Relaxed structures: P-3m1 La2O3(01-11) on I41/a CaZnF4(001)

3 cells of La2O3(01-11) on 3 of CaZnF4(001), with [11-2-3] along [110]; the film is strained by +3.2% and −2.6% in the plane and +0.6% along its normal. The learned potential PET-MAD placed the film on the substrate, for up to three pairs of terminations. DFT then relaxed up to 6 Å on each side of the interface, with the rest of the substrate held and the rest of the film rigid, and the same atoms of each slab alone.

The interface (21 Ca, 84 F, 42 La, 63 O and 21 Zn atoms), relaxed in r2SCAN+rVV10:
231
Lattice="5.2394 5.2394 0 -10.4788 5.2394 0 0 0 53.76" pbc="T T F"
F 1.107 1.304 7.276
F -6.349 3.938 7.277
F -1.109 3.939 7.277
F -4.132 6.543 7.276
F 1.107 6.543 7.276
F -6.349 9.178 7.277
Zn -0.002 0.001 8.083
Zn -5.241 5.24 8.083
Zn -0.002 5.24 8.083
Ca -2.621 2.621 8.285
Ca 2.618 2.621 8.285
Ca -2.621 7.861 8.285
F -1.355 0.942 9.126
F -3.89 4.298 9.128
F 1.35 4.298 9.128
F -6.594 6.181 9.126
F -1.355 6.181 9.126
F -3.89 9.537 9.128
F 1.386 1.712 10.037
F -6.629 3.537 10.035
F -1.389 3.537 10.035
F -3.854 6.951 10.037
F 1.386 6.951 10.037
F -6.629 8.777 10.035
Ca -7.861 5.242 10.94
Ca -2.622 5.242 10.94
Ca 2.618 5.242 10.94
Zn -5.242 2.623 10.996
Zn -0.003 2.623 10.996
Zn -5.242 7.862 10.996
F -0.949 1.244 11.947
F -4.289 3.996 11.946
F 0.95 3.996 11.946
F -6.188 6.483 11.947
F -0.949 6.483 11.947
F -4.289 9.235 11.946
F -6.904 3.968 12.712
F -1.665 3.968 12.712
F 3.575 3.968 12.712
F -8.814 6.511 12.712
F -3.575 6.511 12.712
F 1.665 6.511 12.712
Ca 0 0 13.711
Zn -2.62 2.62 13.711
Zn 2.62 2.62 13.711
Ca -5.239 5.239 13.711
Ca 0 5.239 13.711
Zn -2.62 7.859 13.711
F -1.271 1.665 14.709
F -3.968 3.575 14.709
F 1.271 3.575 14.709
F -6.511 6.904 14.709
F -1.271 6.904 14.709
F -3.968 8.814 14.709
F -6.511 4.285 15.443
F -1.271 4.285 15.443
F 3.968 4.285 15.443
F -9.208 6.194 15.443
F -3.968 6.194 15.443
F 1.271 6.194 15.443
Ca -5.239 2.62 16.441
Ca 0 2.62 16.441
Zn -7.859 5.239 16.441
Zn -2.62 5.239 16.441
Zn 2.62 5.239 16.441
Ca -5.239 7.859 16.441
F -1.665 1.348 17.439
F -3.575 3.891 17.439
F 1.665 3.891 17.439
F -6.904 6.588 17.439
F -1.665 6.588 17.439
F -3.575 9.13 17.439
F 0.955 1.348 18.173
F -6.194 3.891 18.173
F -0.955 3.891 18.173
F -4.285 6.588 18.173
F 0.955 6.588 18.173
F -6.194 9.13 18.173
Zn 0 0 19.171
Ca -2.62 2.62 19.171
Ca 2.62 2.62 19.171
Zn -5.239 5.239 19.171
Zn 0 5.239 19.171
Ca -2.62 7.859 19.171
F -1.348 0.955 20.17
F -3.891 4.285 20.17
F 1.348 4.285 20.17
F -6.588 6.194 20.17
F -1.348 6.194 20.17
F -3.891 9.524 20.17
F -1.29 3.572 20.832
F -6.617 3.596 20.865
F -3.864 6.857 20.857
F -6.575 8.823 20.923
F 1.372 1.737 21.035
F 1.38 6.894 20.969
Zn -5.26 2.654 21.826
Zn -5.273 7.727 21.818
Ca -7.901 5.232 21.899
Ca -2.592 5.17 21.893
Zn -0.017 2.725 22.017
Ca 2.677 5.268 21.969
F -4.288 3.949 22.82
F -6.218 6.393 22.799
F -4.213 9.015 22.837
F -0.731 1.141 22.914
F -0.923 6.545 22.908
F 1.063 3.992 23.041
F -1.466 3.81 23.412
F -3.621 6.409 23.532
F -6.854 3.887 23.567
F 3.544 3.923 23.674
F -8.664 6.297 23.939
F 1.976 6.536 23.92
Zn -2.617 7.753 24.418
Ca -5.14 10.139 24.543
Ca -5.253 5.144 24.58
Ca 0.071 5.435 24.67
Zn -7.752 7.784 24.785
Zn -2.094 2.623 24.867
F -5.797 7.286 25.191
F -3.489 3.898 25.43
F -1.765 6.514 25.602
F -3.617 8.915 25.606
F -1.109 1.071 25.767
F -0.701 3.714 25.936
O 2.251 2.906 26.549
O -6.18 4.673 26.702
O 0.677 6.255 26.725
La -4.491 3.255 27.584
La 2.529 5.143 27.595
La -6.185 6.891 27.617
La 0.35 1.984 27.901
La -1.367 5.392 27.941
La -3.03 8.889 28.028
O -5.534 9.481 27.985
O -2.086 2.479 28.096
O -3.742 6.307 28.082
O -8.21 5.948 28.588
O 0.555 4.108 28.663
O -1.147 7.576 28.659
O -4.207 3.69 29.869
O 2.774 5.385 29.869
O -5.969 7.162 29.914
La -2.286 2.439 30.523
La -4.026 5.943 30.515
La -5.781 9.438 30.515
O -3.268 8.782 30.61
O 0.184 1.749 30.676
O -1.548 5.235 30.659
La 0.891 4.426 31.017
La -7.845 6.192 30.998
La -0.828 7.936 31.027
O 2.772 3.195 31.737
O -5.966 4.934 31.736
O 1.034 6.681 31.729
O -1.893 2.859 32.829
O -3.639 6.352 32.829
O -5.385 9.845 32.829
La 0.015 1.612 33.513
La -1.731 5.105 33.513
La -3.478 8.598 33.513
O 0.746 4.35 33.767
O -7.987 6.096 33.767
O -1.001 7.843 33.767
La 3.222 3.596 34.014
La -5.51 5.342 34.014
La 1.476 7.089 34.014
O -3.604 4.093 34.703
O 3.382 5.84 34.703
O -5.351 7.586 34.703
O 0.437 1.945 35.812
O -1.31 5.438 35.812
O -3.056 8.931 35.812
La 0.598 4.191 36.495
La -8.134 5.937 36.495
La -1.148 7.683 36.495
O 3.075 3.435 36.75
O -5.657 5.182 36.75
O 1.328 6.928 36.75
La -1.435 0.935 36.997
La -3.181 4.428 36.997
La -4.928 7.921 36.997
O -1.275 3.179 37.685
O -3.021 6.671 37.685
O -4.768 10.164 37.685
O 1.02 4.523 38.794
O -7.713 6.27 38.794
O -0.727 8.016 38.794
La 2.928 3.276 39.478
La -5.805 5.022 39.478
La 1.181 6.769 39.478
O -3.328 4.267 39.732
O 3.658 6.014 39.732
O -5.075 7.76 39.732
La -0.852 3.514 39.98
La -9.584 5.26 39.98
La -2.598 7.006 39.98
O 1.054 2.264 40.668
O -7.678 4.011 40.668
O -0.692 5.757 40.668
O -3.667 1.885 41.761
O 3.319 3.632 41.761
O -5.413 5.378 41.761
La -3.532 4.132 42.421
La 3.454 5.879 42.421
La -5.278 7.625 42.421
O -1.068 3.404 42.792
O -9.8 5.15 42.792
O -2.814 6.897 42.792
La 1.43 2.632 42.986
La -7.302 4.379 42.986
La -0.316 6.125 42.986
O -5.379 3.155 43.636
O 1.607 4.902 43.636
O -7.125 6.648 43.636
O -1.454 1.031 44.687
O -3.2 4.524 44.687
O -4.946 8.017 44.687
La -1.304 3.28 45.338
La -10.036 5.027 45.338
La -3.05 6.773 45.338
O 1.114 2.312 45.463
O -7.619 4.058 45.463
O -0.633 5.805 45.463
La -5.035 3.618 45.906
La 1.951 5.364 45.906
La -6.781 7.111 45.906
O -3.155 2.35 46.499
O 3.831 4.096 46.499
O -4.901 5.843 46.499

The strained slab of P-3m1 La2O3(01-11) alone (42 La and 63 O atoms), relaxed in r2SCAN+rVV10:
105
Lattice="5.2394 5.2394 0 -10.4788 5.2394 0 0 0 33.6" pbc="T T F"
O 2.224 2.738 7.012
O -6.508 4.485 7.012
O 0.478 6.231 7.012
La -4.637 3.212 7.624
La 2.349 4.958 7.623
La -6.384 6.705 7.623
O -2.05 2.767 8.048
O -3.797 6.259 8.048
O -5.544 9.752 8.047
La 0.361 1.798 8.17
La -1.385 5.291 8.171
La -3.131 8.783 8.17
O 0.509 4.05 8.832
O -8.224 5.796 8.832
O -1.238 7.543 8.832
O -4.271 3.686 9.89
O 2.715 5.432 9.89
O -6.018 7.178 9.89
La -2.355 2.467 10.549
La -4.101 5.96 10.549
La -5.848 9.453 10.549
O 0.144 1.689 10.744
O -1.603 5.183 10.743
O -3.349 8.675 10.743
La 0.864 4.437 11.108
La -7.869 6.183 11.108
La -0.883 7.93 11.108
O 2.737 3.196 11.787
O -5.995 4.943 11.787
O 0.991 6.689 11.787
O -1.954 2.834 12.88
O -3.7 6.327 12.88
O -5.447 9.82 12.88
La -0.046 1.587 13.564
La -1.793 5.08 13.564
La -3.539 8.573 13.564
O 0.684 4.325 13.818
O -8.048 6.072 13.818
O -1.063 7.818 13.818
La 3.16 3.571 14.065
La -5.572 5.318 14.065
La 1.414 7.064 14.065
O -3.666 4.069 14.754
O 3.32 5.815 14.754
O -5.412 7.561 14.754
O 0.375 1.92 15.863
O -1.371 5.413 15.863
O -3.118 8.906 15.863
La 0.537 4.166 16.547
La -8.196 5.912 16.547
La -1.21 7.659 16.547
O 3.013 3.411 16.801
O -5.719 5.157 16.801
O 1.267 6.904 16.801
La -1.496 0.91 17.048
La -3.243 4.403 17.048
La -4.989 7.896 17.048
O -1.336 3.154 17.737
O -3.083 6.647 17.737
O -4.829 10.14 17.737
O 0.958 4.499 18.845
O -7.774 6.245 18.845
O -0.788 7.992 18.845
La 2.866 3.252 19.529
La -5.867 4.998 19.529
La 1.119 6.745 19.529
O -3.39 4.243 19.783
O 3.596 5.989 19.783
O -5.136 7.736 19.783
La -0.913 3.489 20.031
La -9.646 5.236 20.031
La -2.66 6.982 20.031
O 0.993 2.24 20.719
O -7.739 3.986 20.719
O -0.753 5.733 20.719
O 3.257 3.607 21.812
O -5.475 5.354 21.812
O 1.511 7.1 21.812
La -3.593 4.108 22.472
La 3.393 5.854 22.472
La -5.34 7.601 22.472
O -1.129 3.379 22.843
O -9.862 5.126 22.843
O -2.876 6.872 22.843
La 1.369 2.608 23.037
La -7.364 4.354 23.037
La -0.378 6.101 23.037
O -5.44 3.131 23.687
O 1.546 4.877 23.687
O -7.187 6.624 23.687
O -1.515 1.007 24.738
O -3.262 4.5 24.738
O -5.008 7.992 24.738
La -1.366 3.256 25.389
La -3.112 6.749 25.389
La -4.859 10.242 25.389
O 1.052 2.288 25.514
O -7.68 4.034 25.514
O -0.694 5.78 25.514
La -5.096 3.593 25.956
La 1.89 5.34 25.956
La -6.843 7.086 25.956
O -3.216 2.325 26.55
O 3.77 4.072 26.55
O -4.963 5.818 26.55
